Relaxed surfaces of CsRb5BaZr4Bi4O18 (P2/m)

Miller indices refer to the conventional cell with roughly a = 10.4 Å, b = 6.0 Å, c = 10.1 Å, beta = 110.4°. A slab's termination, or an adsorbate's site, needn't be the most stable one. Unless it was free, the lattice is the bulk crystal's, which may come from another functional.

A (112) slab (4 Ba, 16 Bi, 4 Cs, 72 O, 20 Rb and 16 Zr atoms), relaxed in r2SCAN with the first 47 atoms held:
132
Lattice="12.0825 0 0 -2.9375 15.6389 0 0 0 29.272" pbc="T T F"
O 7.624 9.039 12.264
O 3.028 0.992 12.433
O -1.477 8.952 12.376
Zr 3.016 7.546 12.712
Zr 9.055 7.534 12.725
O 4.501 6.215 12.963
O 1.506 6.156 13.061
O 7.547 6.156 13.061
Ba 0.037 13.976 13.061
O 10.592 6.098 13.16
Zr -0.005 4.767 13.411
Zr 6.038 4.779 13.397
O 4.488 3.361 13.746
O -0.017 11.321 13.689
O 7.47 3.274 13.859
O 6.091 11.119 13.91
Rb 3.054 11.04 13.956
Rb 9.05 10.973 13.999
Bi 8.926 1.871 14.136
O 1.444 3.142 14.135
O 10.603 3.109 14.133
Bi 3.134 1.964 14.251
O 2.989 8.268 14.587
Rb -0.006 8.209 14.685
Cs 6.035 8.209 14.685
O 9.081 8.149 14.783
Bi 8.936 14.453 15.119
O -1.456 13.275 15.235
O 1.467 13.308 15.236
Bi 3.144 14.547 15.234
Rb 3.02 5.444 15.371
Rb 9.016 5.378 15.414
O 5.979 5.298 15.46
O 4.6 13.143 15.511
O 7.582 13.056 15.624
O 0.004 5.097 15.681
Zr -0.008 11.65 15.959
Zr 6.032 11.638 15.973
O 1.478 10.32 16.21
Ba -0.049 2.441 16.309
O -1.518 10.261 16.309
O 4.523 10.261 16.309
O 7.569 10.202 16.407
Zr 3.015 8.883 16.645
Zr 9.054 8.872 16.658
O 9.042 15.425 16.937
O 1.464 7.466 16.993
Cs 0.32 0.181 7.657
Rb 5.73 0.362 7.905
Rb 6.332 12.948 8.379
O 0.141 15.593 8.363
Bi 2.993 6.056 8.483
Bi 9.097 6.23 8.694
O 9.285 12.866 8.719
O 4.576 4.837 8.834
Rb 0.125 13.014 8.837
O 1.463 4.793 8.923
O 7.469 5 8.947
O 10.701 4.969 8.99
O 7.479 2.091 9.389
O 10.61 2.09 9.418
O 3.228 12.156 9.526
Zr -0.01 3.506 9.603
Zr 6.048 3.564 9.555
O 4.715 14.878 9.55
O 1.429 2.009 9.812
O 4.591 2.055 9.828
Ba 3.054 9.693 9.912
O 7.558 14.935 9.9
Zr 9.048 0.865 9.997
Zr 3.017 0.753 10.085
O 3 7.097 10.312
O 9.117 6.995 10.631
Bi 8.974 13.551 10.574
Rb -0.031 6.912 10.677
Rb 6.1 6.967 10.658
Bi 3.56 13.705 10.837
O 1.693 14.615 10.826
O -1.359 14.681 10.833
Rb 3.029 4.109 11.399
O 6.041 4.128 11.408
Cs 9.06 4.111 11.439
O 0.013 4.02 11.52
O 8.967 1.139 11.883
O 1.568 9.159 11.911
O 4.474 9.196 11.917
Bi -0.143 10.366 11.873
Bi 6.184 10.46 11.991
Rb -0.048 1.208 12.126
Rb 6.007 1.352 12.138
O 9.1 2.277 16.447
O 4.419 7.424 17.018
O 2.978 15.227 17.149
Rb -0.084 15.202 17.327
Rb 6.145 15.187 17.341
Bi 7.273 2.719 17.413
Bi 5.873 5.991 17.403
O 10.508 7.22 17.358
O 7.546 7.293 17.352
Bi 0.139 6.044 17.502
O 0.009 12.381 17.828
Cs 3.041 12.252 17.938
O 6.048 12.286 17.927
Rb 9.06 12.343 17.971
O 7.853 4.41 18.48
O 1.191 1.59 18.683
Rb 0.039 9.446 18.718
O 2.981 9.419 18.729
Rb 6.001 9.463 18.718
Bi 2.924 2.814 18.988
O 9.074 9.141 18.975
O 4.468 1.392 19.083
O 7.309 1.455 19.062
Zr 3.012 15.489 19.127
Ba 8.972 6.473 19.239
O 7.524 14.329 19.559
Zr -2.87 15.543 19.639
O 4.537 14.289 19.656
Zr 0.078 12.805 19.788
Zr 6.076 12.904 19.788
O -1.328 14.276 19.778
O 1.515 14.27 19.818
O -1.419 11.438 20.297
O 1.44 11.392 20.436
O 4.638 11.448 20.424
O 7.537 11.492 20.352
Bi 3.07 10.157 20.692
Rb 5.989 3.201 20.827
Bi 9.08 10.25 20.783
O 3.168 3.196 20.918
O 0.051 0.616 21.308
Rb 2.658 0.611 21.83

A (001) slab (4 Ba, 16 Bi, 4 Cs, 72 O, 20 Rb and 16 Zr atoms), relaxed in r2SCAN with the first 82 atoms held:
132
Lattice="10.4619 0 0 0 12.0888 0 0 0 35.7878" pbc="T T F"
O 6.236 1.512 12.928
O 6.236 4.533 12.928
O 6.236 7.556 12.928
O 6.236 10.577 12.928
Cs 3.592 0 13.042
O 8.823 0 13.042
O 3.592 3.022 13.042
Rb 8.823 3.022 13.042
Cs 3.592 6.044 13.042
O 8.823 6.044 13.042
O 3.592 9.067 13.042
Rb 8.823 9.067 13.042
O 0.947 1.512 13.156
O 0.947 4.533 13.156
O 0.947 7.556 13.156
O 0.947 10.577 13.156
Zr 0.105 0 14.178
Zr 5.334 3.022 14.16
Zr 0.105 6.044 14.178
Zr 5.334 9.067 14.16
Rb 7.074 0 15.295
O 7.124 3.022 15.313
Rb 7.074 6.044 15.295
O 7.124 9.067 15.313
Rb 1.895 3.022 15.37
Rb 1.895 9.067 15.37
O 4.542 1.532 15.456
O 4.542 4.512 15.456
O 4.542 7.576 15.456
O 4.542 10.557 15.456
O 1.808 0 15.774
O 9.726 1.439 15.754
O 9.726 4.606 15.754
O 1.808 6.044 15.774
O 9.726 7.483 15.754
O 9.726 10.65 15.754
Bi 3.746 0 16.544
Bi 3.746 6.044 16.544
Bi 8.689 3.022 16.576
Bi 8.689 9.067 16.576
Ba 0.157 0 17.894
Ba 0.157 6.044 17.894
Bi 7.03 0 19.243
Bi 2.087 3.022 19.211
Bi 7.03 6.044 19.243
Bi 2.087 9.067 19.211
O 8.967 0 20.014
O 1.05 1.439 20.034
O 1.05 4.606 20.034
O 8.967 6.044 20.014
O 1.05 7.483 20.034
O 1.05 10.65 20.034
O 6.234 1.532 20.332
O 6.234 4.512 20.332
O 6.234 7.576 20.332
O 6.234 10.557 20.332
Rb 8.881 3.022 20.418
Rb 8.881 9.067 20.418
Rb 3.701 0 20.493
O 3.651 3.022 20.474
Rb 3.701 6.044 20.493
O 3.651 9.067 20.474
Zr 0.208 0 21.61
Zr 5.441 3.022 21.628
Zr 0.208 6.044 21.61
Zr 5.441 9.067 21.628
O 9.828 1.512 22.632
O 9.828 4.533 22.632
O 9.828 7.556 22.632
O 9.828 10.577 22.632
O 1.953 0 22.746
Cs 7.184 0 22.746
Rb 1.953 3.022 22.746
O 7.184 3.022 22.746
O 1.953 6.044 22.746
Cs 7.184 6.044 22.746
Rb 1.953 9.067 22.746
O 7.184 9.067 22.746
O 4.539 1.512 22.86
O 4.539 4.533 22.86
O 4.539 7.556 22.86
O 4.539 10.577 22.86
Ba 7.076 0 8.527
Bi 3.412 0 9.509
Bi 8.938 3.117 9.501
Bi 8.938 8.972 9.501
Bi 3.52 6.044 9.555
O 5.396 0 10.239
O 7.92 1.423 10.268
O 7.92 10.666 10.268
O 7.978 4.532 10.541
O 5.338 6.044 10.485
O 7.978 7.557 10.541
O 2.669 1.528 10.606
O 2.638 4.505 10.612
O 2.638 7.584 10.612
O 2.669 10.56 10.606
O 0.087 2.974 10.707
Rb 5.309 3.097 10.684
Rb 5.309 8.991 10.684
O 0.087 9.115 10.707
Rb 0.126 0 10.781
Rb 0.101 6.044 10.769
Zr 1.853 3.051 11.92
Zr 7.065 6.044 11.854
Zr 1.853 9.038 11.92
Zr 7.09 0 11.975
Zr 3.685 6.044 23.813
Zr 3.71 0 23.933
Zr 8.922 2.993 23.868
Zr 8.922 9.095 23.868
Rb 0.212 0 25.019
Rb 0.188 6.044 25.007
Rb 5.466 2.947 25.104
O 0.227 3.071 25.08
O 0.227 9.018 25.08
Rb 5.466 9.142 25.104
O 2.798 1.512 25.247
O 8.137 1.54 25.176
O 8.106 4.516 25.182
O 8.106 7.573 25.182
O 8.137 10.549 25.176
O 2.798 10.577 25.247
O 5.437 0 25.302
O 2.856 4.621 25.519
O 5.379 6.044 25.548
O 2.856 7.467 25.519
Bi 7.255 0 26.233
Bi 1.837 2.927 26.287
Bi 7.364 6.044 26.279
Bi 1.837 9.161 26.287
Ba 3.7 6.044 27.261

A (20-3) slab (4 Ba, 16 Bi, 4 Cs, 72 O, 20 Rb and 16 Zr atoms), relaxed in r2SCAN with the first 49 atoms held:
132
Lattice="6.0444 0 0 0 31.0227 0 0 0 29.0261" pbc="T T F"
Rb 0 1.307 12.126
Bi 3.022 25.989 12.062
O 3.022 1.335 12.172
Rb 3.022 16.812 12.217
O 1.532 8.931 12.258
O 4.512 8.931 12.258
O 0 16.492 12.478
Zr 3.022 7.502 12.773
Zr 0 23.023 12.758
O 1.512 21.727 13.028
O 4.533 21.727 13.028
Ba 0 13.877 13.099
O 1.512 6.028 13.169
O 4.533 6.028 13.169
Zr 0 4.731 13.44
Zr 3.022 20.252 13.425
O 0 11.262 13.72
O 1.532 18.823 13.94
O 4.512 18.823 13.94
Rb 3.022 10.942 13.98
O 3.022 26.419 14.025
Bi 3.022 1.765 14.136
O 1.439 3.089 14.143
O 4.606 3.089 14.143
Rb 0 26.447 14.071
Bi 0 17.521 14.291
Cs 0 8.162 14.735
O 3.022 8.162 14.735
O 0 23.673 14.735
Rb 3.022 23.673 14.735
Bi 0 29.825 15.179
O 1.439 13.235 15.327
O 4.606 13.235 15.327
Bi 3.022 14.558 15.334
Rb 0 20.899 15.399
O 3.022 20.927 15.444
Rb 3.022 5.381 15.489
O 1.532 28.523 15.53
O 4.512 28.523 15.53
O 0 5.061 15.75
Zr 0 11.593 16.03
Zr 3.022 27.095 16.045
O 1.512 10.296 16.301
O 4.533 10.296 16.301
Ba 0 2.447 16.371
O 1.512 25.62 16.442
O 4.533 25.62 16.442
Zr 3.022 8.821 16.697
Zr 0 24.323 16.712
Cs 0 0.23 7.781
Rb 3.022 15.603 7.963
O 3.022 0.046 8.133
O 0 15.383 8.317
Rb 0 12.78 8.387
Bi 0 21.538 8.575
O 3.022 12.956 8.744
Bi 3.022 6.213 8.771
Rb 3.022 28.563 8.826
O 1.597 20.343 8.931
O 4.448 20.343 8.931
O 1.441 4.947 9.053
O 4.603 4.947 9.053
Zr 0 3.551 9.634
Zr 3.022 18.895 9.638
O 1.434 2.106 9.689
O 4.61 2.106 9.689
O 1.59 17.486 9.801
O 4.454 17.486 9.801
Zr 3.022 0.789 9.874
Ba 0 25.127 9.917
O 0 27.492 9.873
Zr 0 16.091 10.034
O 1.521 30.187 10.44
O 4.523 30.187 10.44
O 0 22.585 10.468
Rb 3.022 22.332 10.635
Rb 0 6.902 10.7
O 3.022 6.88 10.738
Bi 3.022 13.23 10.716
O 1.44 14.578 10.923
O 4.605 14.578 10.923
Bi 0 29.104 11.205
Rb 3.022 4.071 11.441
Cs 0 19.517 11.405
O 3.022 19.608 11.5
O 0 4.011 11.581
Bi 0 10.226 11.894
O 1.438 24.646 12.056
O 4.606 24.646 12.056
O 0 30.751 17.073
O 1.533 7.387 17.23
O 4.511 7.387 17.23
Rb 0 15.047 17.346
O 3.022 15.206 17.312
Rb 3.022 30.606 17.253
Bi 3.022 21.323 17.408
O 1.44 22.698 17.487
O 4.604 22.698 17.487
Bi 0 6.084 17.565
O 0 12.349 17.923
Rb 3.022 12.201 17.963
O 3.022 27.774 18.015
Cs 0 27.684 18.052
O 1.349 1.669 18.841
O 4.695 1.669 18.841
Rb 0 9.412 18.757
O 3.022 9.492 18.775
Bi 0 18.122 18.908
Rb 3.022 24.994 18.861
Bi 3.022 2.955 18.989
Zr 0 0.027 19.061
O 0 24.758 19.223
Zr 3.022 15.456 19.31
Ba 0 22.171 19.547
O 1.63 17.109 19.644
O 4.414 17.109 19.644
O 1.53 29.868 19.645
O 4.515 29.868 19.645
O 1.503 14.241 19.718
O 4.541 14.241 19.718
Zr 0 12.797 19.852
Zr 3.022 28.452 19.866
O 0 19.78 20.161
O 1.44 11.448 20.438
O 4.605 11.448 20.438
O 1.597 27.08 20.584
O 4.447 27.08 20.584
Bi 3.022 10.166 20.719
O 3.022 3.295 20.93
Bi 0 25.887 21.025
Rb 0 3.199 21.177
Rb 3.022 18.782 21.152

A (101) slab (2 Ba, 8 Bi, 2 Cs, 36 O, 10 Rb and 8 Zr atoms), relaxed in r2SCAN with the first 22 atoms held:
66
Lattice="6.0444 0 0 0 17.0784 0 0 0 28.8474" pbc="T T F"
O 1.439 10.35 12.705
O 4.606 10.35 12.705
O 1.532 2.013 12.898
O 4.512 2.013 12.898
O 1.512 14.827 13.048
O 4.533 14.827 13.048
O 0 8.245 14.134
Bi 0 1.977 14.246
Rb 3.022 16.865 14.332
O 0 12.634 14.424
Rb 3.022 12.634 14.424
Zr 0 14.715 14.367
Rb 3.022 8.403 14.516
Zr 0 10.553 14.48
Bi 0 6.213 14.601
O 0 17.023 14.713
O 1.512 10.441 15.8
O 4.533 10.441 15.8
O 1.532 6.176 15.949
O 4.512 6.176 15.949
O 1.439 14.918 16.142
O 4.606 14.918 16.142
O 0 16.744 8.029
Zr 0 1.533 8.646
Bi 0 14.622 8.61
Rb 3.022 16.675 8.61
O 1.506 1.796 9.693
O 4.538 1.796 9.693
O 1.513 14.722 9.932
O 4.531 14.722 9.932
O 3.022 3.854 11.064
Rb 0 4.22 11.09
Bi 3.022 10.658 11.448
O 3.022 16.846 11.363
Zr 3.022 1.911 11.543
O 3.022 12.713 11.537
Cs 0 16.84 11.541
Ba 0 8.269 11.574
Rb 0 12.684 11.598
Zr 3.022 14.796 11.6
O 1.536 6.437 11.81
O 4.509 6.437 11.81
Bi 3.022 5.322 12.593
Bi 3.022 3.066 16.002
O 1.524 1.794 16.559
O 4.521 1.794 16.559
Ba 0 0.002 17.211
Cs 0 8.41 17.341
Zr 3.022 10.447 17.334
Rb 0 12.534 17.291
O 3.022 12.579 17.274
Zr 3.022 6.311 17.441
O 3.022 8.425 17.41
Bi 3.022 14.598 17.412
O 3.022 4.224 17.73
Rb 0 4.031 17.766
O 1.526 10.533 18.887
O 4.518 10.533 18.887
O 1.603 6.355 19.026
O 4.441 6.355 19.026
Zr 0 6.578 20.151
Rb 3.022 8.537 20.338
Bi 0 10.584 20.253
Rb 3.022 4.386 20.573
O 0 8.565 20.794
O 0 5.123 21.314

A (211) slab (4 Ba, 16 Bi, 4 Cs, 72 O, 20 Rb and 16 Zr atoms), relaxed in r2SCAN with the first 49 atoms held:
132
Lattice="11.9833 0 0 2.9618 15.7104 0 0 0 29.4343" pbc="T T F"
O 13.521 15.317 12.379
Zr 5.924 1.136 12.625
Bi 11.713 1.298 12.638
O 4.121 2.61 12.782
O 7.262 2.608 12.913
O 10.221 2.621 12.897
Rb 11.749 10.467 12.928
Rb 5.979 10.418 13.075
O 8.91 10.471 13.078
Zr 8.751 4.091 13.359
Bi 2.916 4.128 13.552
O 5.539 13.374 13.691
O 7.323 5.52 13.811
O 10.314 5.47 13.783
O 4.332 5.57 13.839
Ba 2.812 13.375 13.811
Rb 8.804 13.375 13.811
O 12.069 13.377 13.931
Bi 11.73 6.912 14.07
Zr 5.896 6.949 14.263
O 5.737 0.569 14.544
Rb 8.667 0.622 14.548
Rb 2.898 0.573 14.694
O 4.425 8.419 14.725
O 7.385 8.432 14.709
O 10.525 8.43 14.84
Bi 2.933 9.742 14.985
Zr 8.722 9.903 14.997
O 4.087 11.433 15.243
Cs 5.799 3.482 15.441
O 8.811 3.46 15.39
O 7.28 11.337 15.441
O 2.787 3.503 15.491
O 10.472 11.241 15.639
Zr 5.837 12.771 15.884
Bi 11.626 12.932 15.897
O 4.034 14.244 16.041
Rb 8.7 6.391 16.188
O 7.175 14.242 16.173
O 10.134 14.255 16.156
Rb 2.93 6.341 16.334
O 5.861 6.394 16.338
Zr 5.702 0.014 16.618
Bi 11.851 0.051 16.812
O 7.265 1.394 17.043
O 2.49 9.297 16.951
O 4.274 1.444 17.071
Rb 5.755 9.299 17.071
Ba 11.747 9.299 17.071
O 11.519 1.225 7.617
Cs 11.668 11.729 8.251
Bi 5.611 3.176 8.374
Bi 2.451 5.433 8.358
O 1.523 3.598 8.654
O 2.592 11.929 8.719
Zr 11.725 2.626 8.766
O 7.339 4.07 8.839
O 10.189 3.844 8.91
Rb 14.418 14.601 8.959
O 9.003 11.823 9.083
O 4.111 4.443 9.334
Zr 8.869 5.331 9.533
O 10.415 6.698 9.587
Rb 9.038 14.499 9.608
O 1.379 6.51 9.704
O 7.409 6.763 9.708
O 11.863 14.476 9.874
O 5.573 1.906 10.013
O 13.126 9.584 9.987
Zr 11.783 8.068 10.222
Bi 6.01 8.177 10.222
Rb 8.618 1.701 10.347
Ba 3.06 2.03 10.501
O 10.405 9.523 10.494
Bi 2.607 10.992 10.459
O 12.16 1.774 10.635
O 7.308 9.718 10.62
Zr 8.923 11.008 10.847
Rb 11.773 4.751 11.301
O 8.848 4.691 11.376
O 10.44 12.448 11.407
Rb 5.881 4.779 11.473
O 7.493 12.565 11.471
O 13.516 12.44 11.608
Bi 5.996 13.867 11.7
Zr 11.809 13.904 11.677
O 7.122 15.625 11.88
O 11.944 7.581 12.149
O 10.252 15.457 12.145
O 5.856 7.606 12.226
Cs 8.835 7.635 12.212
O 1.233 1.456 17.289
Bi 8.748 2.784 17.304
O 8.941 9.326 17.264
Zr 2.857 2.885 17.636
Rb 8.717 12.206 17.722
O 5.62 12.192 17.827
O 4.38 4.343 17.945
Rb 2.67 12.067 17.879
O 7.571 4.3 18.128
Bi 11.881 5.76 18.233
O 1.432 4.458 18.259
Zr 5.75 5.712 18.29
O 4.337 7.209 18.699
O 12.97 7.54 18.694
O 14.591 14.918 18.694
O 8.751 15.001 18.732
O 11.775 11.234 18.806
O 7.612 7.136 19
Cs 5.747 15.26 19.033
Zr 2.944 8.498 19.139
Bi 8.627 8.89 19.245
O 4.123 10.171 19.441
Rb 5.683 2.281 19.508
O 2.956 2.4 19.5
O 6.968 10.026 19.725
Zr 5.575 11.597 19.689
Rb 12.301 2.286 20.142
O 11.041 5.415 20.067
O 5.979 5.269 20.298
O 7.283 12.816 20.297
Ba 8.396 5.139 20.38
Rb 3.145 5.013 20.511
O 4.251 12.899 20.492
Bi 8.821 14.116 20.564
Zr 2.691 14.187 20.574
Bi 11.394 11.898 20.66
O 12.888 13.25 20.892
O 2.712 8.031 20.963
Rb 5.504 7.956 21.223
Rb 12.18 7.622 21.418
O 3.009 15.67 21.597

A (10-2) slab (2 Ba, 8 Bi, 2 Cs, 36 O, 10 Rb and 8 Zr atoms), relaxed in r2SCAN with the first 26 atoms held:
66
Lattice="6.0444 0 0 0 19.8637 0 0 0 29.0064" pbc="T T F"
Bi 0 7.552 12.524
Zr 3.022 17.283 12.676
O 0 1.284 12.991
Rb 0 11.066 13.059
O 3.022 11.101 13.1
Rb 3.022 1.012 13.301
O 1.512 15.894 13.311
O 4.533 15.894 13.311
Zr 0 14.66 13.791
Bi 3.022 4.801 14.04
O 1.439 3.495 14.251
O 4.606 3.495 14.251
Cs 0 18.257 14.503
O 3.022 18.257 14.503
O 1.439 13.156 14.755
O 4.606 13.156 14.755
Bi 3.022 11.849 14.966
Zr 0 1.991 15.215
O 1.512 0.757 15.696
O 4.533 0.757 15.696
Rb 3.022 15.639 15.706
O 3.022 5.549 15.906
Rb 0 5.584 15.947
O 0 15.366 16.015
Zr 3.022 19.231 16.33
Bi 0 9.099 16.483
Rb 3.022 11.847 8.187
Bi 3.022 15.406 8.92
Cs 0 8.75 9.099
O 3.022 9.376 9.229
O 1.465 14.107 9.268
O 4.579 14.107 9.268
Zr 0 12.799 10.245
O 1.461 11.482 10.482
O 4.584 11.482 10.482
Rb 0 16.308 10.73
O 3.022 16.326 10.779
Zr 3.022 9.959 11.016
O 0 5.926 11.271
Bi 0 19.831 11.361
O 1.476 8.724 11.754
O 4.568 8.724 11.754
Rb 3.022 13.631 11.916
Ba 0 3.707 11.996
O 0 13.679 12.047
O 1.535 18.647 11.956
O 4.509 18.647 11.956
Ba 0 12.919 16.893
O 0 3.039 16.995
Rb 3.022 2.951 17.044
O 1.533 17.929 17.1
O 4.511 17.929 17.1
O 1.54 7.873 17.228
O 4.504 7.873 17.228
Zr 3.022 6.583 17.597
Bi 0 16.683 17.633
O 0 10.66 17.725
Rb 0 0.341 18.274
O 3.022 0.433 18.268
O 1.522 5.282 18.551
O 4.522 5.282 18.551
Zr 0 3.941 18.766
O 1.463 2.687 19.756
O 4.581 2.687 19.756
Bi 3.022 1.352 20.093
Rb 3.022 4.838 20.769

A (11-2) slab (3 Ba, 12 Bi, 3 Cs, 54 O, 15 Rb and 12 Zr atoms), relaxed in r2SCAN with the first 33 atoms held:
99
Lattice="12.0825 0 0 -2.925 13.0132 0 0 0 27.6098" pbc="T T F"
Zr 3.029 8.983 12.093
Zr 9.068 8.971 12.105
O 3.02 11.269 12.286
O 1.477 4.714 12.429
O 4.459 4.607 12.522
O 9.127 11.061 12.5
Rb 6.09 11.02 12.582
O 7.592 4.343 12.704
O 10.515 4.34 12.67
Rb 0.004 10.981 12.651
Bi 0.047 0.009 13.061
Bi 5.839 0.128 13.147
O 4.514 8.813 13.436
Ba 9.022 2.211 13.5
O 1.518 8.718 13.5
O 7.559 8.718 13.5
O -1.478 8.623 13.565
Bi 0.122 4.294 13.854
Bi 5.914 4.414 13.94
O 7.529 0.083 14.33
O 10.452 0.08 14.297
Rb 3.032 6.455 14.349
Rb 9.029 6.416 14.418
O 5.991 6.375 14.501
O -1.422 12.829 14.478
O 1.559 12.721 14.572
O 0.017 6.166 14.715
Zr 0.008 8.452 14.908
Zr 6.051 8.465 14.895
O 6.025 10.556 15.386
O 0.035 10.367 15.517
Rb 3.03 10.461 15.452
Cs 9.071 10.461 15.452
O -0.439 3.861 7.758
Rb 2.433 3.106 7.869
O 6.233 7.125 7.891
O -0.009 7.614 8.16
Zr 6.202 5.36 8.406
Zr -0.056 5.629 8.65
Rb 3.228 7.607 8.672
Bi 10.836 2.169 8.845
Rb 8.905 7.682 8.792
Bi -0.115 9.55 9.105
O 4.564 5.08 9.338
Bi 6.11 10.105 9.296
O 0.709 1.552 9.41
O 1.664 5.348 9.469
O 3.867 0.319 9.604
O 7.642 4.995 9.63
O 5.563 12.019 9.741
Ba 3.002 11.715 9.75
O 10.609 5.625 9.891
O 1.55 9.509 10.325
O 9.724 2.945 10.394
O 4.411 9.459 10.405
O 3.129 3.002 10.496
Rb 5.879 2.83 10.634
O -1.469 9.154 10.555
O 7.6 9.451 10.615
Bi 2.359 1.139 10.717
Zr 2.929 4.974 11.148
Zr 9.218 4.932 11.229
O 3.019 7.05 11.457
Cs 6.045 7.058 11.481
O 9.015 6.9 11.649
Rb 0.029 7.073 11.764
O 10.1 3.986 15.479
O 1.856 4.274 15.695
Zr 6.054 12.505 15.927
Zr 0.001 12.512 16.026
O 8.778 1.563 16.307
O 7.492 8.126 16.436
O 4.521 8.2 16.378
Rb 5.926 1.385 16.616
O 3.002 1.465 16.565
Rb -0.028 1.719 16.64
O -1.464 7.867 16.622
O 1.457 7.911 16.597
Bi 3.164 3.516 17.038
Bi 8.836 3.544 17.01
Ba -0.007 5.307 17.249
O 4.564 12.129 17.299
O 7.464 12.272 17.408
O 1.458 12.113 17.499
O -1.429 12.162 17.51
Bi 3.119 7.712 17.78
Bi 8.953 7.702 17.81
Rb 0.019 9.705 18.323
Rb 6.02 9.758 18.276
O 10.313 3.456 18.355
O 1.759 3.601 18.468
Zr 9.021 11.662 18.505
Zr 3.08 11.668 18.551
O 3.079 9.6 18.705
O 8.994 9.612 18.673
Rb 9.265 0.93 19.652
Cs 2.509 1.042 19.853
O 3.312 12.8 19.992
O 8.962 12.678 20.05

A (012) slab (3 Ba, 12 Bi, 3 Cs, 54 O, 15 Rb and 12 Zr atoms), relaxed in r2SCAN with the first 37 atoms held:
99
Lattice="10.4619 0 0 3.5918 15.5017 0 0 0 27.5964" pbc="T T F"
O 8.678 11.137 11.735
Rb 6.98 3.303 11.839
Rb 5.231 7.07 11.974
O 10.462 7.07 11.974
Rb 3.482 10.838 12.108
O 1.784 3.004 12.212
O 6.134 12.247 12.651
Bi 10.308 2.521 12.813
Zr 8.72 6.37 12.846
O 7.817 8.32 12.831
O 9.512 4.397 12.923
O 11.412 12.133 12.942
O 2.645 8.177 13.008
Zr 6.975 10.138 12.98
Bi 5.097 13.996 13.001
O 4.328 4.138 13.097
O 6.929 5.649 13.745
Rb 1.697 5.613 13.789
Ba 3.435 1.676 13.866
O 5.231 9.427 13.866
Cs 10.462 9.427 13.866
Rb 8.765 13.241 13.942
O 3.532 13.206 13.986
O 6.134 14.716 14.634
Bi 5.365 4.858 14.73
O 7.817 10.677 14.723
O 9.512 6.721 14.789
Zr 3.487 8.716 14.751
O 11.412 14.457 14.808
Bi 7.024 0.832 14.918
O 2.645 10.535 14.901
Zr 12.204 12.484 14.885
O 4.328 6.607 15.08
O 5.086 0.349 15.519
Rb 6.98 8.017 15.623
Rb 5.231 11.784 15.757
O 10.462 11.784 15.757
Rb 4.83 2.552 7.889
O 9.697 0.698 8.053
Rb 3.148 6.161 8.247
O 6.249 7.141 8.672
Bi 13.089 14.13 8.747
O 7.82 3.629 8.78
Bi 5.253 9.029 9.052
O 11.421 7.399 9.23
Zr 8.463 1.579 9.34
O 2.741 3.446 9.278
O 6.473 1.269 9.42
Zr 6.872 5.333 9.389
Cs 10.553 4.77 9.587
Rb 1.819 0.88 9.739
O 4.385 13.684 9.662
O 7.767 14.67 9.793
O 3.643 8.341 10.031
Rb 8.907 8.575 10.032
O 5.236 4.606 10.095
Ba 6.653 12.46 10.09
O 12.042 15.138 10.21
O 6.176 9.83 10.715
Bi 5.539 0.15 10.899
O 9.517 2.216 10.93
O 7.862 5.879 10.949
Zr 3.393 3.945 11.005
Zr 12.158 7.773 10.959
O 11.439 9.794 10.992
O 2.618 5.772 11.094
Bi 10.595 11.669 11.117
O 4.347 1.797 11.424
Rb 0.004 0.004 15.653
O 1.833 7.682 16.109
O 2.45 1.58 16.403
Bi 10.324 7.181 16.613
O 7.837 13.056 16.632
Bi 1.304 3.247 16.708
Zr 7.076 14.883 16.74
O 7.99 1.242 16.775
O 9.498 9.032 16.77
Zr 8.757 11.089 16.768
O 13.065 12.983 16.815
O 4.296 9.01 17.033
O 5.207 14.214 17.543
Ba 3.714 6.484 17.595
Rb 12.004 10.298 17.708
O 6.829 10.48 17.693
O 2.56 4.306 17.845
Cs 10.362 14.012 18.036
O 10.384 2.546 18.186
Zr 3.655 13.469 18.34
Rb 4.635 2.445 18.437
O 6.125 5.185 18.372
O 7.809 15.34 18.42
Zr 8.87 1.413 18.507
O 9.494 11.457 18.492
Bi 5.245 9.796 18.69
O 4.254 11.677 19.037
Bi 7.873 4.721 19.127
O 13.074 15.122 19.084
O 7.614 2.71 19.475
Rb 7.316 12.767 19.52
